Relaxed point defects in SiZnN2 (Pna21)

Each is one defect in a periodic cell, named by the atoms that it adds and removes. Nearby atoms may have rearranged, and its site needn't be the most stable one. Unless it was free, the lattice is the bulk crystal's, which may come from another functional.

C in place of one N atom (CN31Si16Zn16, charge +1, atomic moments summing to 1.3 μB), loosely relaxed in r2SCAN+rVV10:
64
Lattice="-5.2244 -6.2409 5.0137 5.2244 -6.2409 5.0137 -5.2244 6.2409 5.0137" pbc="T T T"
N 0.565 -2.169 2.027
N -2.048 -0.946 2.037
Si -0.38 -0.784 2.516
N -0.289 -0.615 4.245
N -2.897 -2.508 4.254
N -3.171 -5.291 4.545
N 2.059 -5.297 4.539
N -0.549 -4.07 4.528
N -3.167 0.948 4.54
Zn -4.8 -2.367 4.932
Si -4.833 -5.468 5.022
Si 0.392 -5.455 5.019
Si -2.213 -3.911 5.018
Si 2.985 -3.896 5.012
Zn 0.435 -2.34 5.015
Zn -2.172 -0.775 5.012
Si -4.835 0.777 5.01
Si -2.236 2.346 5.021
Zn -4.794 3.896 5.014
N 0.308 -5.631 6.749
N -4.937 0.613 6.746
N -4.925 -5.625 6.755
N -2.27 -3.77 6.751
N 2.899 -3.72 6.75
N -2.324 2.499 6.752
N 0.565 -8.416 7.044
N -2.048 -7.192 7.048
N 0.546 -2.178 7.046
N -2.041 -0.945 7.041
C -4.681 -2.176 7.058
Si -2.991 -8.583 7.524
Si 2.236 -8.579 7.526
Si -0.379 -7.023 7.519
Zn -3.036 -5.47 7.527
Zn 2.18 -5.47 7.523
Zn -5.716 -3.964 7.536
Zn -0.405 -3.913 7.529
Si -2.896 -2.374 7.532
Si -0.375 -0.774 7.526
Si -5.717 -0.711 7.533
Zn -3.045 0.77 7.521
Zn -5.656 2.359 7.523
N -2.901 -8.742 9.257
N -0.29 -6.865 9.262
N -8.128 -2.5 9.258
N -2.88 -2.508 9.265
N -5.534 -0.605 9.257
N -0.288 -0.613 9.259
N -5.781 -4.06 9.546
N -0.56 -10.313 9.557
N -3.173 -5.289 9.553
N -0.555 -4.074 9.559
Zn -2.19 -7.014 10.021
Si -4.838 -5.463 10.03
Si -2.222 -3.913 10.044
Zn -4.777 -2.334 10.017
Zn -7.418 -0.78 10.043
Zn -2.17 -0.774 10.035
N -4.948 -5.615 11.76
N -2.313 -3.736 11.773
N -2.129 -7.147 12.06
Si -3.019 -8.566 12.544
Zn -3.083 -5.428 12.543
Zn -5.664 -3.894 12.518

C in place of one N atom (CN31Si16Zn16, charge +3), loosely relaxed in r2SCAN+rVV10:
64
Lattice="-5.2244 -6.2409 5.0137 5.2244 -6.2409 5.0137 -5.2244 6.2409 5.0137" pbc="T T T"
N 0.728 -1.467 1.947
Si -0.691 -0.761 2.775
N -2.912 -2.507 4.258
N -0.393 -0.635 4.41
N -3.092 -5.296 4.46
N 2.068 -5.291 4.544
N -0.54 -4.05 4.543
N -3.192 0.967 4.542
Zn -4.808 3.843 4.778
Si -4.731 -5.518 4.87
Si 0.407 -5.464 5.02
Si -2.225 -3.893 5.008
Si 3.008 -3.919 5.02
Zn -4.796 -2.352 5.022
Zn 0.456 -2.362 5.028
Si -4.849 0.777 5.02
Si -2.26 2.35 5.018
Zn -2.313 -0.773 5.102
C -4.698 -6.384 6.618
N 0.306 -5.608 6.749
N -2.359 -3.752 6.747
N -4.922 0.607 6.749
N -2.389 2.544 6.745
N 2.908 -3.73 6.752
N -1.959 -7.134 7.016
N -4.668 -2.177 7.039
N 0.549 -2.173 7.046
N -7.268 -0.949 7.033
N 0.518 -8.459 7.059
N 3.035 -7.194 7.069
N -2.089 -0.948 7.073
Si -2.868 -8.495 7.512
Si -0.319 -7.013 7.531
Zn 2.126 -5.405 7.538
Zn -0.437 -3.898 7.5
Si -3.013 -2.341 7.546
Si -5.599 -0.785 7.525
Si -0.418 -0.779 7.49
Zn -3.061 0.797 7.544
Si 2.158 -8.62 7.553
Zn -2.819 -5.444 7.6
Zn -5.756 -3.706 7.617
Zn -5.853 2.084 7.599
N -2.901 -8.742 9.22
N -8.117 -2.483 9.25
N -5.486 -0.613 9.25
N -0.308 -0.645 9.227
N -0.281 -6.861 9.263
N -2.918 -2.506 9.271
N -3.205 -5.307 9.552
N -5.807 -4.073 9.556
N -0.584 -4.076 9.563
N -0.517 -10.364 9.651
Zn -2.16 -7.026 10.033
Si -2.255 -3.891 10.034
Zn -4.792 -2.334 10.05
Zn -7.345 -0.772 9.997
Zn -2.19 -0.774 10.024
Si -4.872 -5.447 10.07
N -4.958 -5.601 11.791
N -2.332 -3.73 11.765
Si -3.003 -8.56 12.525
Zn -3.066 -5.497 12.476
Zn -5.695 -3.909 12.566

C in place of one N atom (CN31Si16Zn16, charge +2, atomic moments summing to 0.7 μB), loosely relaxed in r2SCAN+rVV10:
64
Lattice="-5.2244 -6.2409 5.0137 5.2244 -6.2409 5.0137 -5.2244 6.2409 5.0137" pbc="T T T"
N 0.709 -1.542 1.853
Si -0.622 -0.773 2.737
N -2.91 -2.51 4.256
N -0.371 -0.647 4.39
N -3.112 -5.298 4.464
N 2.065 -5.29 4.542
N -0.547 -4.062 4.539
N -3.186 0.963 4.546
Si -4.759 -5.543 4.903
Zn -4.807 3.879 4.932
Si 0.405 -5.468 5.023
Si -2.232 -3.902 5.013
Si 3.006 -3.91 5.012
Zn -4.797 -2.359 5.017
Zn 0.454 -2.372 5.027
Si -4.847 0.779 5.019
Si -2.262 2.357 5.02
Zn -2.285 -0.776 5.083
C -4.656 -6.255 6.657
N -2.34 -3.746 6.75
N 2.912 -3.73 6.749
N -4.923 0.599 6.75
N -2.402 2.562 6.747
N 0.313 -5.605 6.752
N -1.965 -7.129 7.026
N -4.669 -2.189 7.041
N 0.551 -2.178 7.03
N -7.271 -0.952 7.034
N 0.528 -8.447 7.06
N 3.067 -7.184 7.074
N -2.087 -0.947 7.061
Si -2.924 -8.464 7.507
Si -0.329 -7.006 7.531
Zn 2.14 -5.413 7.539
Zn -0.432 -3.895 7.523
Si -3.006 -2.343 7.539
Si -5.603 -0.794 7.526
Si -0.413 -0.791 7.491
Zn -3.054 0.801 7.538
Si 2.175 -8.606 7.55
Zn -2.918 -5.442 7.575
Zn -5.742 -3.749 7.604
Zn -5.849 2.088 7.594
N -2.905 -8.738 9.223
N -8.126 -2.487 9.246
N -0.314 -0.654 9.207
N -0.277 -6.861 9.264
N -2.918 -2.508 9.267
N -5.488 -0.618 9.251
N -0.526 -10.364 9.635
N -3.198 -5.302 9.564
N -5.807 -4.079 9.559
N -0.573 -4.069 9.571
Zn -2.163 -7.022 10.028
Si -2.247 -3.894 10.032
Zn -4.792 -2.34 10.05
Zn -7.36 -0.772 10.005
Zn -2.177 -0.776 10.023
Si -4.866 -5.455 10.068
N -4.964 -5.605 11.787
N -2.33 -3.724 11.764
Si -3.009 -8.566 12.53
Zn -3.075 -5.493 12.486
Zn -5.705 -3.903 12.565

C in place of one N atom (CN31Si16Zn16, atomic moments summing to 0.6 μB), loosely relaxed in r2SCAN+rVV10:
64
Lattice="-5.2244 -6.2409 5.0137 5.2244 -6.2409 5.0137 -5.2244 6.2409 5.0137" pbc="T T T"
N 0.562 -2.173 2.03
N -2.051 -0.95 2.037
Si -0.381 -0.784 2.509
N -0.288 -0.613 4.24
N -2.91 -2.506 4.253
N 2.042 -5.301 4.536
N -0.556 -4.062 4.541
N -3.169 0.945 4.541
N -3.176 -5.283 4.55
Si -4.845 -5.469 5.012
Si 0.377 -5.455 5.031
Si -2.223 -3.898 5.029
Si 2.981 -3.908 5.007
Zn -4.823 -2.398 5.008
Zn 0.434 -2.339 5.016
Zn -2.177 -0.781 5.013
Si -4.838 0.772 5.022
Si -2.23 2.343 5.011
Zn -4.789 3.891 5.011
N -4.932 -5.636 6.743
N 2.884 -3.735 6.739
N -2.325 2.503 6.743
N 0.301 -5.628 6.762
N -2.268 -3.751 6.762
N -4.939 0.632 6.755
N 0.561 -8.415 7.04
C -4.674 -2.177 7.049
N 0.562 -2.17 7.044
N -2.026 -0.939 7.041
N -2.05 -7.191 7.054
N -7.32 -0.91 7.061
Si -2.994 -8.583 7.523
Si 2.227 -8.583 7.529
Si -0.38 -7.025 7.529
Zn -3.042 -5.457 7.517
Zn 2.181 -5.466 7.523
Zn -5.68 -3.92 7.478
Zn -0.411 -3.901 7.53
Si -2.932 -2.346 7.537
Si -0.367 -0.773 7.519
Zn -3.046 0.767 7.516
Zn -5.657 2.355 7.527
Si -5.654 -0.735 7.55
N -2.905 -8.746 9.255
N -0.287 -6.872 9.268
N -8.127 -2.504 9.253
N -2.876 -2.504 9.274
N -5.547 -0.598 9.285
N -0.282 -0.625 9.253
N -0.584 -10.34 9.523
N -3.169 -5.289 9.55
N -5.781 -4.061 9.533
N -0.554 -4.078 9.558
Zn -2.18 -7.02 10.036
Si -4.837 -5.457 10.022
Si -2.22 -3.907 10.042
Zn -4.78 -2.331 10.002
Zn -7.418 -0.775 10.041
Zn -2.171 -0.772 10.031
N -4.934 -5.615 11.753
N -2.317 -3.736 11.773
Si -2.998 -8.571 12.535
Zn -3.066 -5.439 12.547
Zn -5.664 -3.897 12.513

C in place of one N atom (CN79Si40Zn40, charge -1), relaxed in r2SCAN+rVV10:
160
Lattice="0 12.4817 0 5.2244 6.2409 -10.0273 -10.4487 6.2409 -5.0137" pbc="T T T"
N -4.939 13.084 -13.309
N -2.256 14.975 -13.298
N -4.96 19.373 -13.298
N -2.323 21.222 -13.303
N -2.05 11.535 -13.008
C -4.688 16.508 -13.029
N -2.015 17.777 -13.005
N -4.662 22.788 -13.005
Si -2.992 10.14 -12.532
Si -5.604 11.701 -12.532
Si -0.38 11.698 -12.532
Zn -3.054 13.282 -12.544
Zn -0.412 14.822 -12.529
Zn -5.638 14.851 -12.541
Si -2.992 16.375 -12.538
Si -5.619 17.933 -12.535
Si -0.364 17.945 -12.53
Zn -3.063 19.471 -12.547
Zn -5.667 21.072 -12.531
Zn -0.441 21.061 -12.536
N -2.9 9.979 -10.796
N 2.32 9.979 -10.801
N -5.513 11.861 -10.795
N -0.286 11.861 -10.797
N -2.862 16.222 -10.781
N 2.324 16.222 -10.799
N -5.546 18.135 -10.78
N -0.278 18.106 -10.795
N -0.565 8.412 -10.503
N -3.174 13.432 -10.502
N 2.052 13.429 -10.503
N -5.799 14.637 -10.479
N -0.551 14.649 -10.498
N -3.18 19.671 -10.504
N 2.047 19.668 -10.505
N -5.789 20.913 -10.497
Zn -4.785 16.383 -10.095
Si -2.237 8.577 -10.026
Si 2.995 8.58 -10.024
Zn -4.785 10.142 -10.026
Zn 0.44 10.133 -10.025
Zn -7.401 11.707 -10.027
Zn -2.178 11.71 -10.036
Zn 3.061 11.699 -10.013
Si -4.847 13.264 -10.021
Si 0.384 13.259 -10.022
Si -7.459 14.818 -10.022
Si -2.224 14.823 -10.021
Si 2.992 14.823 -10.024
Zn 0.435 16.376 -10.031
Zn -7.407 17.947 -10.028
Zn -2.175 17.948 -10.04
Zn 3.05 17.952 -10.027
Si -4.854 19.511 -10.023
Si 0.381 19.503 -10.023
Si -7.46 21.069 -10.024
N 0.285 6.857 -8.289
N -7.547 8.744 -8.293
N -2.323 8.743 -8.29
N 2.873 8.74 -8.297
N -4.93 13.095 -8.284
N 0.278 13.099 -8.289
N -7.555 14.983 -8.285
N -2.319 14.982 -8.283
N 2.892 14.992 -8.292
N -4.936 19.344 -8.285
N 3.171 5.296 -7.996
N -4.663 10.308 -7.994
N 0.55 10.305 -7.993
N -7.272 11.536 -7.999
N -2.054 11.534 -7.999
N 3.127 11.57 -7.985
N -4.664 16.549 -8.013
N 0.557 16.55 -7.997
N -7.278 17.776 -7.991
N -2.053 17.776 -7.998
Zn -3.053 7.016 -7.527
Zn 2.178 7.025 -7.522
Zn -5.663 8.585 -7.522
Zn -0.434 8.584 -7.52
Si -8.213 10.141 -7.516
Si -2.993 10.142 -7.518
Si 2.231 10.149 -7.522
Si -5.604 11.701 -7.513
Si -0.384 11.699 -7.518
Zn -8.274 13.254 -7.514
Zn -3.05 13.258 -7.524
Zn 2.164 13.268 -7.515
Zn -5.66 14.829 -7.533
Zn -0.436 14.825 -7.518
Si -8.218 16.383 -7.514
Si -2.999 16.383 -7.526
Si 2.228 16.388 -7.519
Si -5.603 17.938 -7.523
Si -0.385 17.942 -7.519
Zn -8.27 19.502 -7.514
N -0.294 5.622 -5.785
N -8.108 9.972 -5.798
N -2.901 9.977 -5.784
N 2.316 9.974 -5.782
N -5.517 11.864 -5.78
N -0.291 11.866 -5.783
N -8.129 16.219 -5.78
N -2.907 16.217 -5.789
N 2.315 16.224 -5.785
N -5.515 18.103 -5.785
N -8.398 7.191 -5.486
N -3.17 7.186 -5.494
N 2.046 7.184 -5.491
N -5.776 8.409 -5.498
N -0.563 8.412 -5.491
N -8.404 13.426 -5.486
N -3.173 13.427 -5.494
N 2.043 13.439 -5.486
N -5.789 14.653 -5.491
N -0.565 14.655 -5.489
Zn 0.434 3.897 -5.011
Zn -2.18 5.46 -5.019
Si -10.075 7.027 -5.01
Si -4.84 7.018 -5.014
Si 0.379 7.019 -5.012
Si -7.447 8.583 -5.003
Si -2.231 8.578 -5.011
Zn -10.008 10.144 -4.97
Zn -4.793 10.137 -5.015
Zn 0.438 10.135 -5.014
Zn -7.415 11.692 -4.993
Zn -2.176 11.705 -5.016
Si -10.079 13.262 -5.003
Si -4.844 13.262 -5.012
Si 0.379 13.264 -5.007
Si -7.461 14.817 -5.009
Si -2.236 14.821 -5.014
Zn -10.017 16.378 -5.007
Zn -4.793 16.378 -5.019
Zn -7.406 17.95 -5.011
N -4.92 6.846 -3.28
N 0.29 6.86 -3.281
N -2.32 8.743 -3.278
N -4.918 13.104 -3.278
N 0.292 13.098 -3.276
N -2.324 14.987 -3.283
N -4.665 4.062 -2.986
N 0.564 4.071 -2.986
N -2.051 5.289 -2.992
N -4.646 10.311 -2.985
N 0.562 10.307 -2.983
N -2.044 11.536 -2.986
Zn -0.435 2.348 -2.508
Si -2.993 3.9 -2.505
Si -0.381 5.463 -2.505
Zn -3.04 7.011 -2.503
Zn -0.435 8.582 -2.505
Si -2.984 10.144 -2.505
Si -0.376 11.7 -2.501
Zn -3.039 13.262 -2.503
N -0.299 5.639 -0.787
N -0.286 11.858 -0.77
N -0.577 2.155 -0.506
N -0.565 8.422 -0.48
